Relaxed crystal structures

Cs2Zn2O3 (C2/m), relaxed in r2SCAN:
{"group": "C2/m", "cell": {"a": 11.302, "b": 3.568, "c": 7.731, "beta": 123.08}, "sites": [["Cs", "4i", 0.4344, 0, 0.6681], ["Zn", "4i", 0.1915, 0, 0.0711], ["O", "2a", 0, 0, 0], ["O", "4i", 0.2097, 0, 0.8177]]}

Cu2ZnO2 (I4/mmm), relaxed in r2SCAN:
{"group": "I4/mmm", "cell": {"a": 7.912, "c": 5.652}, "sites": [["Zn", "4d", 0, 0.5, 0.25], ["Cu", "8h", 0.1669, 0.1669, 0], ["O", "8i", 0.3272, 0, 0]]}

Na4ZnO3 (C2/m), relaxed in r2SCAN:
{"group": "C2/m", "cell": {"a": 6.523, "b": 10.701, "c": 6.713, "beta": 107.97}, "sites": [["Na", "8j", 0.4054, 0.1629, 0.1408], ["Na", "8j", 0.163, 0.1461, 0.4039], ["Zn", "4i", 0.8661, 0, 0.1347], ["O", "4i", 0.1963, 0, 0.1794], ["O", "8j", 0.7795, 0.1585, 0.2448]]}

K6Zn2O5 (P42/mnm), relaxed in r2SCAN:
{"group": "P4_2/mnm", "cell": {"a": 6.575, "c": 11.987}, "sites": [["K", "4g", 0.3323, 0.6677, 0], ["K", "4d", 0, 0.5, 0.25], ["K", "4e", 0, 0, 0.2171], ["Zn", "4f", 0.2044, 0.2044, 0], ["O", "2a", 0, 0, 0], ["O", "8j", 0.2976, 0.2976, 0.1377]]}
